Relaxed structures: Im-3m Li(100) on I4/mcm Ir3Si(001)

9 cells of Li(100) on 4 of Ir3Si(001), with [010] along [100]; the film is strained by +0.3% and +0.3% in the plane and −0.4% along its normal. The learned potential PET-MAD placed the film on the substrate, for up to three pairs of terminations. DFT then relaxed up to 6 Å on each side of the interface, with the rest of the substrate held and the rest of the film rigid, and the same atoms of each slab alone.

The interface (Ir72Li63Si24), relaxed in r2SCAN+rVV10:
159
Lattice="10.4552 0 0 0 10.4552 0 0 0 34.56" pbc="T T F"
Si 0.001 2.61 6.538
Si 5.229 2.61 6.538
Si 2.617 5.226 6.538
Si 7.844 5.226 6.538
Si 0.001 7.837 6.538
Si 5.229 7.837 6.538
Si 2.617 10.454 6.538
Si 7.844 10.454 6.538
Ir 2.616 2.613 6.574
Ir 7.844 2.613 6.574
Ir 5.226 5.224 6.574
Ir 10.453 5.224 6.574
Ir 2.616 7.84 6.574
Ir 7.844 7.84 6.574
Ir 5.226 10.451 6.574
Ir 10.453 10.451 6.574
Ir 1.633 0.978 8.549
Ir 6.86 0.978 8.549
Ir 1.633 6.206 8.549
Ir 6.86 6.206 8.549
Ir 4.247 1.631 8.551
Ir 9.474 1.631 8.551
Ir 0.982 3.593 8.553
Ir 6.209 3.593 8.553
Ir 3.595 4.245 8.553
Ir 8.822 4.245 8.553
Ir 4.247 6.859 8.551
Ir 9.474 6.859 8.551
Ir 0.982 8.821 8.553
Ir 6.209 8.821 8.553
Ir 3.595 9.473 8.553
Ir 8.822 9.473 8.553
Ir 0.003 0 10.525
Si 2.612 0 10.525
Ir 5.231 0 10.525
Si 7.84 0 10.525
Ir 2.614 2.611 10.525
Si 5.225 2.611 10.526
Ir 7.842 2.611 10.525
Si 10.453 2.611 10.526
Ir 0.003 5.228 10.525
Si 2.612 5.227 10.525
Ir 5.231 5.228 10.525
Si 7.84 5.227 10.525
Ir 2.614 7.838 10.525
Si 5.225 7.838 10.526
Ir 7.842 7.838 10.525
Si 10.453 7.838 10.526
Ir 3.581 0.962 12.511
Ir 8.811 0.963 12.51
Ir 0.972 1.643 12.51
Ir 6.191 1.643 12.512
Ir 4.26 3.578 12.51
Ir 9.483 3.58 12.505
Ir 1.649 4.252 12.508
Ir 6.87 4.253 12.508
Ir 3.581 6.195 12.511
Ir 8.81 6.196 12.508
Ir 0.971 6.873 12.51
Ir 6.192 6.871 12.509
Ir 4.261 8.808 12.51
Ir 9.486 8.809 12.51
Ir 1.649 9.486 12.508
Ir 6.87 9.487 12.509
Ir 0.02 0.002 14.475
Ir 5.221 0.002 14.488
Si 7.828 0.011 14.496
Si 0.001 2.627 14.485
Ir 2.631 2.594 14.484
Si 5.216 2.604 14.511
Ir 7.831 2.597 14.473
Ir 0.01 5.229 14.46
Si 2.616 5.214 14.493
Ir 5.224 5.225 14.476
Si 7.833 5.235 14.483
Ir 2.627 7.849 14.48
Ir 7.833 7.847 14.471
Si 0.024 7.867 14.494
Si 5.247 7.858 14.503
Si 2.621 10.442 14.515
Ir 9.487 1.624 16.412
Ir 0.999 3.594 16.404
Ir 6.21 3.59 16.428
Ir 8.831 4.24 16.385
Ir 3.596 4.253 16.432
Ir 1.64 6.216 16.42
Ir 6.855 6.214 16.413
Ir 4.26 6.869 16.439
Ir 9.482 6.859 16.4
Ir 1 8.829 16.434
Ir 8.829 9.485 16.406
Ir 1.647 0.982 16.464
Ir 6.865 0.97 16.457
Ir 4.262 1.638 16.484
Ir 6.209 8.819 16.454
Ir 3.602 9.488 16.464
Li 7.877 2.627 18.194
Li 10.441 5.14 18.218
Li 7.92 7.889 18.213
Li 5.223 5.151 18.268
Li 2.687 7.872 18.316
Li 0.009 10.347 18.315
Li 0.144 2.48 18.419
Li 2.66 2.708 18.355
Li 7.803 5.22 18.395
Li 0.17 7.678 18.424
Li 5.274 10.373 18.396
Li 7.945 0.061 18.548
Li 2.603 5.307 18.493
Li 2.626 0.054 18.59
Li 5.342 2.581 18.589
Li 5.397 7.651 18.577
Li 9.098 3.629 20.389
Li 9.091 6.66 20.417
Li 0.568 1.521 21.127
Li 3.859 1.619 21.102
Li 7.16 1.563 21.111
Li 0.928 5.124 21.07
Li 3.912 5.1 21.125
Li 6.838 5.131 21.111
Li 3.872 8.644 21.084
Li 0.591 8.753 21.102
Li 7.173 8.753 21.092
Li 2.136 3.389 23.027
Li 5.621 3.389 23.027
Li 9.106 3.389 23.027
Li 2.136 6.874 23.027
Li 5.621 6.874 23.027
Li 9.106 6.874 23.027
Li 2.136 10.359 23.027
Li 5.621 10.359 23.027
Li 9.106 10.359 23.027
Li 0.393 1.65 24.704
Li 3.878 1.65 24.704
Li 7.364 1.65 24.704
Li 0.393 5.135 24.704
Li 3.878 5.135 24.704
Li 7.364 5.135 24.704
Li 0.393 8.62 24.704
Li 3.878 8.62 24.704
Li 7.364 8.62 24.704
Li 2.138 3.4 26.37
Li 5.622 3.4 26.37
Li 9.108 3.4 26.37
Li 2.138 6.885 26.37
Li 5.622 6.885 26.37
Li 9.108 6.885 26.37
Li 2.138 10.37 26.37
Li 5.622 10.37 26.37
Li 9.108 10.37 26.37
Li 0.395 1.66 28.211
Li 3.88 1.66 28.211
Li 7.365 1.66 28.211
Li 0.395 5.145 28.211
Li 3.88 5.145 28.211
Li 7.365 5.145 28.211
Li 0.395 8.63 28.211
Li 3.88 8.63 28.211
Li 7.365 8.63 28.211

The strained slab of Im-3m Li(100) alone (Li63), relaxed in r2SCAN+rVV10:
63
Lattice="10.4552 0 0 0 10.4552 0 0 0 24" pbc="T T F"
Li 0.435 1.649 6.732
Li 3.92 1.649 6.732
Li 7.405 1.649 6.732
Li 0.435 5.134 6.732
Li 3.92 5.134 6.732
Li 7.405 5.134 6.732
Li 0.435 8.619 6.732
Li 3.92 8.619 6.732
Li 7.405 8.619 6.732
Li 2.178 3.389 8.602
Li 5.663 3.389 8.602
Li 9.148 3.389 8.602
Li 2.178 6.874 8.602
Li 5.663 6.874 8.602
Li 9.148 6.874 8.602
Li 2.178 10.359 8.602
Li 5.663 10.359 8.602
Li 9.148 10.359 8.602
Li 0.435 1.643 10.348
Li 3.92 1.643 10.348
Li 7.405 1.643 10.348
Li 0.435 5.128 10.348
Li 3.92 5.128 10.348
Li 7.405 5.128 10.348
Li 0.435 8.613 10.348
Li 3.92 8.613 10.348
Li 7.405 8.613 10.348
Li 2.177 3.381 12.001
Li 5.662 3.381 12.001
Li 9.148 3.381 12.001
Li 2.177 6.867 12.001
Li 5.662 6.867 12.001
Li 9.148 6.867 12.001
Li 2.177 10.352 12.001
Li 5.662 10.352 12.001
Li 9.148 10.352 12.001
Li 0.435 1.643 13.679
Li 3.92 1.643 13.679
Li 7.405 1.643 13.679
Li 0.435 5.128 13.679
Li 3.92 5.128 13.679
Li 7.405 5.128 13.679
Li 0.435 8.613 13.679
Li 3.92 8.613 13.679
Li 7.405 8.613 13.679
Li 2.179 3.393 15.344
Li 5.664 3.393 15.344
Li 9.149 3.393 15.344
Li 2.179 6.878 15.344
Li 5.664 6.878 15.344
Li 9.149 6.878 15.344
Li 2.179 10.363 15.344
Li 5.664 10.363 15.344
Li 9.149 10.363 15.344
Li 0.436 1.653 17.185
Li 3.921 1.653 17.185
Li 7.406 1.653 17.185
Li 0.436 5.138 17.185
Li 3.921 5.138 17.185
Li 7.406 5.138 17.185
Li 0.436 8.623 17.185
Li 3.921 8.623 17.185
Li 7.406 8.623 17.185

The interface (Ir72Li63Si24), relaxed in r2SCAN+rVV10:
159
Lattice="10.4552 0 0 0 10.4552 0 0 0 35.84" pbc="T T F"
Ir 3.569 0.941 7.084
Ir 8.797 0.941 7.084
Ir 0.954 1.657 7.078
Ir 6.181 1.657 7.078
Ir 4.28 3.552 7.091
Ir 9.508 3.552 7.091
Ir 1.667 4.271 7.087
Ir 6.894 4.271 7.087
Ir 3.569 6.169 7.084
Ir 8.797 6.169 7.084
Ir 0.954 6.884 7.078
Ir 6.181 6.884 7.078
Ir 4.28 8.78 7.091
Ir 9.508 8.78 7.091
Ir 1.667 9.499 7.087
Ir 6.894 9.499 7.087
Si 2.619 0.002 9.017
Si 7.846 0.002 9.017
Si 0.019 2.603 9.016
Ir 2.614 2.61 9.005
Si 5.247 2.603 9.016
Ir 7.841 2.61 9.005
Ir 0.001 5.223 9.005
Si 2.619 5.229 9.017
Ir 5.228 5.223 9.005
Si 7.846 5.229 9.017
Si 0.019 7.83 9.016
Ir 2.614 7.838 9.005
Si 5.247 7.83 9.016
Ir 7.841 7.838 9.005
Ir 0.001 10.45 9.005
Ir 5.228 10.45 9.005
Ir 1.634 0.978 10.97
Ir 6.862 0.978 10.97
Ir 4.249 1.636 10.968
Ir 9.476 1.636 10.968
Ir 0.979 3.594 10.972
Ir 6.206 3.594 10.972
Ir 3.593 4.247 10.97
Ir 8.82 4.247 10.97
Ir 1.634 6.206 10.97
Ir 6.862 6.206 10.97
Ir 4.249 6.863 10.968
Ir 9.476 6.863 10.968
Ir 0.979 8.821 10.972
Ir 6.206 8.821 10.972
Ir 3.593 9.475 10.97
Ir 8.82 9.475 10.97
Si 7.817 0.012 12.913
Ir 7.863 2.623 12.909
Si 5.092 2.747 12.928
Si 10.359 2.712 12.938
Si 5.125 7.936 12.936
Ir 5.216 10.433 12.911
Ir 2.621 2.699 12.969
Si 2.607 5.231 12.998
Ir 5.141 5.219 12.969
Ir 10.441 5.243 13.03
Si 7.917 5.33 12.951
Ir 2.596 7.854 13.03
Ir 7.898 7.853 12.976
Si 10.395 7.899 13.023
Si 2.507 10.377 12.952
Ir 10.445 10.398 12.975
Ir 6.158 1.685 14.732
Ir 3.579 0.974 14.791
Ir 8.794 0.981 14.849
Ir 0.958 1.67 14.809
Ir 6.871 4.262 14.795
Ir 6.17 6.881 14.805
Ir 6.854 9.501 14.859
Ir 9.438 3.577 15.021
Ir 0.95 6.89 15.013
Ir 4.263 8.861 15.019
Ir 4.232 3.612 15.066
Ir 1.638 4.271 15.063
Ir 3.569 6.206 15.06
Ir 8.772 6.249 15.058
Ir 1.591 9.526 15.062
Ir 9.47 8.825 15.197
Ir 5.468 0.271 16.924
Ir 7.602 2.359 16.914
Si 5.232 2.643 16.945
Si 0.28 2.76 16.871
Si 7.938 4.906 16.869
Si 5.08 7.568 16.866
Si 7.939 10.341 16.852
Si 2.939 10.361 16.866
Ir 2.645 2.248 17.021
Ir 5.596 5.211 17.023
Si 2.423 5.422 17.05
Ir 10.302 0.448 17.06
Ir 10.355 5.178 17.089
Si 0.112 7.729 17.066
Ir 2.663 7.944 17.088
Ir 7.399 7.965 17.056
Li 3.944 3.904 18.615
Li 9.036 3.496 18.725
Li 8.853 6.522 18.716
Li 9.05 9.242 18.747
Li 4.34 9.268 18.727
Li 1.314 9.454 18.704
Li 1.419 3.789 18.852
Li 4.058 6.43 18.853
Li 1.282 6.564 18.983
Li 6.654 1.199 19.182
Li 3.237 1.334 19.414
Li 6.514 4.611 19.41
Li 10.282 1.23 19.579
Li 6.613 8.017 19.574
Li 10.193 5.013 20.654
Li 2.83 8.113 20.655
Li 10.151 8.162 20.91
Li 2.986 4.867 20.975
Li 4.969 2.885 21.816
Li 8.264 2.95 21.785
Li 4.903 10.041 21.786
Li 8.183 10.127 21.834
Li 1.31 2.835 21.951
Li 5.019 6.546 21.951
Li 8.098 6.486 21.976
Li 1.371 10.214 21.978
Li 1.338 6.51 22.425
Li 3.089 1.281 23.783
Li 6.574 1.281 23.783
Li 10.059 1.281 23.783
Li 3.089 4.766 23.783
Li 6.574 4.766 23.783
Li 10.059 4.766 23.783
Li 3.089 8.251 23.783
Li 6.574 8.251 23.783
Li 10.059 8.251 23.783
Li 1.346 3.027 25.46
Li 4.831 3.027 25.46
Li 8.316 3.027 25.46
Li 1.346 6.513 25.46
Li 4.831 6.513 25.46
Li 8.316 6.513 25.46
Li 1.346 9.998 25.46
Li 4.831 9.998 25.46
Li 8.316 9.998 25.46
Li 3.09 1.292 27.126
Li 6.575 1.292 27.126
Li 10.06 1.292 27.126
Li 3.09 4.777 27.126
Li 6.575 4.777 27.126
Li 10.06 4.777 27.126
Li 3.09 8.262 27.126
Li 6.575 8.262 27.126
Li 10.06 8.262 27.126
Li 1.347 3.037 28.967
Li 4.832 3.037 28.967
Li 8.318 3.037 28.967
Li 1.347 6.522 28.967
Li 4.832 6.522 28.967
Li 8.318 6.522 28.967
Li 1.347 10.007 28.967
Li 4.832 10.007 28.967
Li 8.318 10.007 28.967
